Relaxed structures from a DFT study of Al on In's site at the I1 stacking fault on (0001) in InN (P63mc)

They can include metastable forms and reference structures, such as a clean host or a free molecule. Learned potentials proposed many of the starting structures, and made any amorphous part.

A guest at one site (AlIn107N108), relaxed in r2SCAN:
216
Lattice="10.6427 -6.1446 0 0 12.2892 0 -1.7738 1.0241 25.7689" pbc="T T T"
N 5.321 -3.07 2.15
N 3.547 0.016 2.115
N 1.787 3.064 2.115
N 5.307 3.064 2.114
N 8.866 3.071 2.15
N 0.002 6.143 2.15
N 7.093 6.143 2.15
N 1.774 9.219 2.15
N 8.871 -3.074 2.15
N 7.095 -0.001 2.151
N 3.547 6.145 2.151
N -0.001 12.288 2.151
In 7.095 -4.097 2.841
In 1.781 -1.018 2.83
In 5.314 -1.018 2.83
In 8.869 -1.025 2.842
In 0.009 2.051 2.83
In 7.086 2.051 2.83
In 1.775 5.111 2.83
In 5.319 5.11 2.83
In 8.868 5.12 2.842
In 0 8.192 2.841
In 3.547 8.193 2.842
In 3.547 2.048 2.851
N 7.095 -4.097 5.012
N 1.777 -1.022 5.004
N 5.318 -1.022 5.004
N 8.868 -1.024 5.013
N 0.003 2.05 5.004
N 3.548 2.048 5.017
N 7.091 2.05 5.004
N 1.774 5.116 5.004
N 5.321 5.116 5.004
N 8.869 5.12 5.013
N 0 8.193 5.013
N 3.547 8.192 5.013
In 5.321 -3.07 5.703
In 8.87 -3.074 5.703
In 0.002 0.001 5.701
In 3.547 -0.002 5.71
In 7.093 0.001 5.7
In 1.773 3.072 5.709
In 5.322 3.073 5.71
In 8.866 3.071 5.703
In 0.002 6.143 5.703
In 3.548 6.142 5.7
In 7.093 6.143 5.703
In 1.774 9.219 5.703
N 5.321 -3.071 7.876
N 8.869 -3.073 7.876
N 0 -0.001 7.874
N 3.548 -0.001 7.88
N 7.094 0 7.873
N 1.773 3.072 7.879
N 5.322 3.072 7.88
N 8.868 3.071 7.875
N 0 6.144 7.876
N 3.548 6.144 7.874
N 7.094 6.144 7.875
N 1.773 9.218 7.875
In 5.323 -1.025 8.574
In 8.868 -1.024 8.57
In -0.001 2.047 8.572
In 3.548 2.048 8.573
In 7.096 2.047 8.574
In 1.774 5.121 8.572
In 5.321 5.121 8.574
In 8.868 5.12 8.57
In 0 8.193 8.571
In 3.547 8.193 8.57
In 7.094 8.192 8.571
In 1.773 11.264 8.574
N 1.773 -1.025 10.745
N 5.323 -1.025 10.745
N 8.868 -1.024 10.743
N -0.001 2.047 10.742
N 3.548 2.048 10.744
N 7.096 2.047 10.745
N 1.774 5.121 10.742
N 5.321 5.121 10.745
N 8.867 5.12 10.742
N 0 8.194 10.743
N 3.547 8.194 10.742
N 7.094 8.191 10.743
In 5.321 -3.073 11.444
In 8.867 -3.073 11.44
In 3.549 -0.001 11.441
In 7.096 -0.001 11.447
In 1.773 3.072 11.439
In 5.322 3.071 11.441
In 8.869 3.072 11.444
In 0 6.146 11.44
In 3.547 6.146 11.441
In 7.095 6.144 11.445
In 1.774 9.217 11.445
In -0.002 12.288 11.441
N 5.321 -3.073 13.623
N 8.867 -3.074 13.617
N 3.549 -0.001 13.618
N 7.095 0 13.626
N 1.773 3.072 13.616
N 5.322 3.07 13.618
N 8.869 3.072 13.623
N 0 6.146 13.617
N 3.546 6.146 13.618
N 7.095 6.144 13.625
N 1.774 9.216 13.625
N -0.003 12.289 13.618
In 8.87 -5.12 14.326
In 7.096 -2.051 14.324
In 3.548 -2.047 14.324
In 1.773 1.022 14.314
In 5.32 1.024 14.326
In 8.871 1.024 14.324
In -0.002 4.097 14.313
In 3.548 4.097 14.314
In 7.094 4.094 14.324
In 1.773 7.167 14.326
In 5.319 7.168 14.324
In -0.001 10.243 14.324
N 8.872 -5.119 16.5
N 7.098 -2.052 16.497
N 3.548 -2.044 16.497
N 1.773 1.023 16.481
N 5.317 1.026 16.5
N 8.873 1.022 16.497
N -0.002 4.096 16.481
N 3.548 4.096 16.481
N 7.091 4.093 16.497
N 1.773 7.164 16.5
N 5.316 7.167 16.497
N -0.002 10.245 16.497
In 5.321 -3.073 17.188
In 8.877 -3.069 17.196
In 0.008 0.005 17.196
In 3.539 0.005 17.196
In 7.095 0 17.183
In 1.773 3.072 17.167
In 5.312 3.076 17.196
In 8.869 3.072 17.188
In 0 6.134 17.196
In 3.546 6.134 17.196
In 7.095 6.144 17.183
In 1.773 9.216 17.183
N 1.774 3.072 19.321
N 5.321 -3.073 19.362
N 8.889 -3.064 19.372
N 0.017 0.013 19.372
N 3.53 0.013 19.372
N 7.096 -0.001 19.353
N 5.301 3.08 19.372
N 8.869 3.072 19.362
N 0.003 6.122 19.372
N 3.544 6.122 19.372
N 7.094 6.144 19.353
N 1.773 9.217 19.353
In 7.103 -2.051 20.047
In 3.545 -2.041 20.047
In 5.322 1.023 20.042
In 8.874 1.018 20.047
In 7.087 4.094 20.047
In 1.773 7.169 20.042
In 5.315 7.162 20.047
In 8.868 7.168 20.042
In 0.002 10.248 20.047
In 1.773 1.063 20.092
In 0.034 4.076 20.092
In 3.513 4.076 20.092
N 7.129 -2.062 22.217
N 3.542 -2.013 22.217
N 5.326 1.021 22.208
N 8.897 1.001 22.217
N 7.061 4.082 22.217
N 5.292 7.146 22.217
N 1.773 7.174 22.208
N 8.863 7.165 22.208
N 0.005 10.277 22.217
N 1.773 1.237 22.282
N 0.184 3.989 22.283
N 3.362 3.989 22.282
In 5.321 -3.073 22.893
In 8.928 -3.077 22.895
In 7.1 -0.003 22.899
In 0.026 0.054 22.895
In 3.521 0.054 22.895
Al 1.774 3.072 22.91
In 5.261 3.067 22.895
In 8.869 3.072 22.893
In 0.033 6.095 22.895
In 3.513 6.095 22.895
In 7.089 6.141 22.899
In 1.773 9.223 22.899
N 1.773 3.072 24.845
N 5.321 -3.073 25.061
N 8.876 -3.075 25.061
N 0.002 0.007 25.061
N 3.545 0.007 25.061
N 7.098 -0.002 25.065
N 5.313 3.07 25.061
N 8.869 3.072 25.061
N 0.005 6.138 25.061
N 3.542 6.139 25.061
N 7.092 6.143 25.065
N 1.773 9.22 25.065
In 7.101 -2.053 25.748
In 3.547 -2.041 25.748
In 1.773 1.063 25.705
In 0.033 4.076 25.705
In 3.513 4.077 25.705
In 7.088 4.092 25.748
In -1.767 7.164 25.748
In 5.314 7.164 25.748
In -0.001 10.248 25.748
In 5.324 1.022 25.751
In 1.773 7.172 25.751
In 8.866 7.167 25.751

A guest at one site (AlIn107N108), relaxed in r2SCAN:
216
Lattice="10.6427 -6.1446 0 0 12.2892 0 -1.7738 1.0241 25.7689" pbc="T T T"
Al 10.641 -6.144 0.002
N -0.001 0 1.937
N 5.318 -3.071 2.157
N 8.87 -3.08 2.153
N 3.539 0.002 2.153
N 7.094 0 2.153
N 1.771 3.065 2.153
N 5.323 3.074 2.157
N 8.873 3.078 2.153
N -0.001 6.141 2.157
N 3.547 6.145 2.153
N 7.102 6.146 2.153
N 1.767 9.223 2.153
In 7.092 -4.095 2.844
In 1.739 -1.005 2.797
In 5.314 -1.02 2.84
In 8.868 -1.032 2.84
In -0.001 2.009 2.797
In 3.55 2.05 2.844
In 7.101 2.052 2.84
In 1.773 5.113 2.84
In 5.327 5.125 2.84
In 8.902 5.14 2.797
In -0.001 8.19 2.844
In 3.54 8.197 2.84
N 7.094 -4.096 5.012
N 1.76 -1.016 4.976
N 5.319 -1.023 5.011
N 8.869 -1.027 5.011
N 0 2.032 4.976
N 3.548 2.048 5.012
N 7.097 2.049 5.011
N 1.773 5.118 5.011
N 5.323 5.121 5.011
N 8.883 5.128 4.976
N 0 8.192 5.012
N 3.545 8.194 5.011
In 5.32 -3.072 5.703
In 8.876 -3.079 5.691
In 0 0 5.712
In 3.538 -0.003 5.691
In 7.095 0 5.702
In 1.766 3.066 5.691
In 5.322 3.072 5.703
In 8.871 3.082 5.691
In 0 6.144 5.703
In 3.547 6.144 5.702
In 7.104 6.141 5.691
In 1.772 9.226 5.691
N 5.322 -3.073 7.874
N 8.873 -3.075 7.865
N 0 -0.001 7.878
N 3.544 -0.003 7.865
N 7.095 0 7.874
N 1.77 3.069 7.865
N 5.321 3.071 7.874
N 8.869 3.076 7.865
N 0 6.145 7.874
N 3.548 6.144 7.874
N 7.099 6.142 7.865
N 1.774 9.221 7.865
In 7.098 -4.098 8.561
In 1.775 -1.025 8.572
In 5.32 -1.023 8.564
In 8.869 -1.027 8.564
In 0 2.049 8.571
In 3.546 2.046 8.562
In 7.097 2.049 8.564
In 1.774 5.118 8.564
In 5.323 5.121 8.564
In 8.868 5.119 8.571
In 0 8.195 8.562
In 3.546 8.193 8.564
N 7.096 -4.097 10.734
N 1.775 -1.025 10.741
N 5.321 -1.024 10.736
N 8.869 -1.025 10.736
N 0.001 2.047 10.741
N 3.547 2.047 10.735
N 7.096 2.048 10.736
N 1.774 5.119 10.736
N 5.322 5.12 10.736
N 8.87 5.12 10.741
N 0.001 8.193 10.735
N 3.547 8.192 10.736
In 5.321 -3.073 11.432
In 8.868 -3.073 11.436
In 0.001 -0.001 11.438
In 3.549 0 11.438
In 7.096 0 11.435
In 1.776 3.072 11.437
In 5.321 3.071 11.434
In 8.87 3.07 11.437
In 0 6.144 11.434
In 3.547 6.143 11.435
In 7.095 6.144 11.436
In 1.774 9.215 11.438
N 5.321 -3.072 13.611
N 8.869 -3.072 13.614
N 0.001 -0.001 13.615
N 3.549 -0.001 13.616
N 7.096 0 13.614
N 1.775 3.072 13.614
N 5.321 3.071 13.613
N 8.869 3.07 13.614
N 0 6.145 13.613
N 3.547 6.143 13.614
N 7.094 6.144 13.614
N 1.775 9.215 13.616
In 8.869 -5.121 14.313
In 3.548 -2.049 14.318
In 7.094 -2.048 14.313
In 1.775 1.024 14.315
In 5.322 1.024 14.317
In 8.869 1.023 14.318
In 0.001 4.096 14.313
In 3.548 4.096 14.318
In 7.095 4.094 14.313
In 1.774 7.167 14.317
In 5.32 7.169 14.313
In 0 10.239 14.315
N 8.869 -5.121 16.483
N 3.548 -2.049 16.492
N 7.093 -2.049 16.484
N 1.775 1.025 16.486
N 5.321 1.024 16.49
N 8.869 1.023 16.492
N 0.002 4.096 16.484
N 3.547 4.096 16.492
N 7.096 4.094 16.484
N 1.774 7.168 16.49
N 5.32 7.17 16.484
N -0.001 10.238 16.486
In 5.323 -3.074 17.187
In 8.869 -3.071 17.174
In 0.001 -0.001 17.175
In 3.546 0.001 17.185
In 7.094 -0.003 17.185
In 1.772 3.071 17.187
In 5.323 3.072 17.185
In 8.869 3.073 17.187
In 0.001 6.142 17.185
In 3.549 6.146 17.185
In 7.093 6.143 17.174
In 1.772 9.216 17.185
N 8.868 -3.071 19.342
N 0 -0.001 19.342
N 7.094 6.144 19.342
N 5.325 -3.075 19.361
N 3.543 0.003 19.358
N 7.094 -0.005 19.358
N 1.77 3.07 19.361
N 5.326 3.074 19.358
N 8.868 3.076 19.361
N 0.001 6.14 19.358
N 3.551 6.148 19.358
N 1.769 9.218 19.358
In 8.868 -5.121 20.028
In 3.547 -2.048 20.044
In 5.321 1.024 20.049
In 8.868 1.024 20.044
In 3.547 4.096 20.044
In 1.773 7.168 20.049
In 7.103 -2.054 20.057
In 1.764 1.02 20.057
In -0.009 4.091 20.057
In 7.095 4.106 20.057
In 5.33 7.164 20.057
In -0.001 10.25 20.057
N 8.868 -5.12 22.183
N 7.111 -2.061 22.233
N 3.546 -2.048 22.215
N 1.752 1.016 22.233
N 5.32 1.024 22.223
N 8.868 1.023 22.215
N -0.018 4.083 22.233
N 3.547 4.097 22.214
N 7.097 4.118 22.233
N 1.773 7.169 22.223
N 5.341 7.161 22.233
N -0.004 10.263 22.233
In 5.32 -3.071 22.903
In 3.539 0.002 22.908
In 7.097 -0.008 22.908
In 1.774 3.073 22.903
In 5.326 3.078 22.908
In 8.868 3.072 22.903
In -0.003 6.137 22.908
In 3.555 6.147 22.908
In 1.767 9.223 22.908
In 8.868 -3.111 22.953
In -0.035 0.02 22.953
In 7.128 6.164 22.953
N 8.868 -3.285 25.143
N 5.315 -3.069 25.069
N 3.513 0.014 25.079
N 7.099 -0.035 25.079
N -0.186 0.107 25.144
N 1.778 3.076 25.069
N 5.349 3.095 25.079
N 8.868 3.067 25.069
N -0.006 6.109 25.079
N 3.58 6.159 25.079
N 7.279 6.252 25.144
N 1.744 9.24 25.079
In 7.12 -2.102 25.757
In 3.541 -2.045 25.76
In 1.713 1.029 25.756
In 5.32 1.025 25.754
In 8.868 1.018 25.76
In -0.027 4.043 25.757
In 3.552 4.1 25.76
In 7.128 4.146 25.757
In 1.773 7.169 25.754
In 5.38 7.174 25.757
In -0.035 10.291 25.756
